Relaxed surfaces of Sc10Ru8Ba3 (P4/mmm)

Miller indices refer to the conventional cell with roughly a = 4.5 Å, c = 25.9 Å. A slab's termination, or an adsorbate's site, needn't be the most stable one. Unless it was free, the lattice is the bulk crystal's, which may come from another functional.

A (001) slab with Ba3 beyond the crystal's formula (6 Ba, 8 Ru and 10 Sc atoms, net moment 1.1 μB), relaxed in r2SCAN:
24
Lattice="4.5302 0 0 0 4.5302 0 0 0 48.9482" pbc="T T F"
Ba 0 0 8.257
Ba 2.265 2.265 11.338
Ba 0 0 14.805
Sc 2.265 0 18.208
Sc 0 2.265 18.208
Ru 0 0 19.6
Ru 2.265 2.265 19.626
Sc 2.265 0 21.311
Sc 0 2.265 21.311
Ru 0 0 22.868
Ru 2.265 2.265 22.878
Sc 2.265 0 24.474
Sc 0 2.265 24.474
Ru 0 0 26.08
Ru 2.265 2.265 26.07
Sc 2.265 0 27.637
Sc 0 2.265 27.637
Ru 0 0 29.348
Ru 2.265 2.265 29.322
Sc 2.265 0 30.74
Sc 0 2.265 30.74
Ba 0 0 34.143
Ba 2.265 2.265 37.61
Ba 0 0 40.691

A (001) slab with Ba4 beyond the crystal's formula (10 Ba, 16 Ru and 20 Sc atoms, net moment 0.9 μB), relaxed in r2SCAN:
46
Lattice="4.5302 0 0 0 9.0604 0 0 0 48.9482" pbc="T T F"
Ba 0 0 8.146
Ba 2.265 2.209 11.459
Ba 2.265 6.851 11.459
Ba 0 0 14.784
Ba 0 4.53 14.802
Sc 2.265 0 18.212
Sc 0 2.266 18.209
Sc 2.265 4.53 18.206
Sc 0 6.795 18.209
Ru 0 0 19.602
Ru 2.265 2.265 19.627
Ru 0 4.53 19.601
Ru 2.265 6.795 19.627
Sc 2.265 0 21.313
Sc 0 2.266 21.311
Sc 2.265 4.53 21.312
Sc 0 6.795 21.311
Ru 0 0 22.868
Ru 2.265 2.265 22.877
Ru 0 4.53 22.868
Ru 2.265 6.795 22.877
Sc 2.265 0 24.474
Sc 0 2.265 24.474
Sc 2.265 4.53 24.474
Sc 0 6.795 24.474
Ru 0 0 26.08
Ru 2.265 2.265 26.071
Ru 0 4.53 26.08
Ru 2.265 6.795 26.071
Sc 2.265 0 27.635
Sc 0 2.266 27.637
Sc 2.265 4.53 27.637
Sc 0 6.795 27.637
Ru 0 0 29.346
Ru 2.265 2.265 29.321
Ru 0 4.53 29.347
Ru 2.265 6.795 29.321
Sc 2.265 0 30.737
Sc 0 2.266 30.74
Sc 2.265 4.53 30.742
Sc 0 6.795 30.74
Ba 0 4.53 34.146
Ba 0 0 34.164
Ba 2.265 2.209 37.489
Ba 2.265 6.851 37.489
Ba 0 0 40.802

A (001) slab with Ba2Ru8Sc10 beyond the crystal's formula (5 Ba, 16 Ru and 20 Sc atoms, net moment 0.7 μB), relaxed in r2SCAN:
41
Lattice="4.5302 0 0 0 4.5302 0 0 0 61.3876" pbc="T T F"
Ba 0 0 8.076
Sc 2.265 0 11.357
Sc 0 2.265 11.357
Ru 0 0 12.748
Ru 2.265 2.265 12.777
Sc 2.265 0 14.459
Sc 0 2.265 14.459
Ru 0 0 16.015
Ru 2.265 2.265 16.025
Sc 2.265 0 17.62
Sc 0 2.265 17.62
Ru 0 0 19.226
Ru 2.265 2.265 19.216
Sc 2.265 0 20.782
Sc 0 2.265 20.782
Ru 0 0 22.494
Ru 2.265 2.265 22.467
Sc 2.265 0 23.885
Sc 0 2.265 23.885
Ba 0 0 27.274
Ba 2.265 2.265 30.694
Ba 0 0 34.114
Sc 2.265 0 37.503
Sc 0 2.265 37.503
Ru 0 0 38.894
Ru 2.265 2.265 38.92
Sc 2.265 0 40.605
Sc 0 2.265 40.605
Ru 0 0 42.162
Ru 2.265 2.265 42.171
Sc 2.265 0 43.767
Sc 0 2.265 43.767
Ru 0 0 45.373
Ru 2.265 2.265 45.362
Sc 2.265 0 46.929
Sc 0 2.265 46.929
Ru 0 0 48.639
Ru 2.265 2.265 48.61
Sc 2.265 0 50.031
Sc 0 2.265 50.031
Ba 0 0 53.311

A (001) slab (6 Ba, 16 Ru and 20 Sc atoms, net moment 1.4 μB), relaxed in r2SCAN:
42
Lattice="4.5302 0 0 0 9.0604 0 0 0 42.0453" pbc="T T F"
Ba 2.265 2.265 8.085
Ba 0 0.024 11.397
Ba 0 4.506 11.397
Sc 0 6.795 14.748
Sc 2.265 0 14.756
Sc 0 2.265 14.766
Sc 2.265 4.53 14.756
Ru 2.265 2.265 16.181
Ru 0 4.532 16.151
Ru 2.265 6.795 16.173
Ru 0 9.059 16.151
Sc 2.265 0.001 17.86
Sc 0 2.265 17.864
Sc 2.265 4.529 17.86
Sc 0 6.795 17.855
Ru 0 0 19.417
Ru 2.265 2.265 19.429
Ru 0 4.53 19.417
Ru 2.265 6.795 19.423
Sc 2.265 0 21.023
Sc 0 2.265 21.026
Sc 2.265 4.53 21.023
Sc 0 6.795 21.019
Ru 0 0 22.628
Ru 2.265 2.265 22.622
Ru 0 4.53 22.628
Ru 2.265 6.795 22.616
Sc 2.265 -0.001 24.185
Sc 0 2.265 24.19
Sc 2.265 4.531 24.185
Sc 0 6.795 24.181
Ru 0 0.001 25.895
Ru 2.265 2.265 25.872
Ru 0 4.529 25.895
Ru 2.265 6.795 25.865
Sc 2.265 0 27.29
Sc 0 2.265 27.298
Sc 2.265 4.53 27.29
Sc 0 6.795 27.28
Ba 0 4.554 30.648
Ba 0 9.037 30.648
Ba 2.265 6.795 33.96
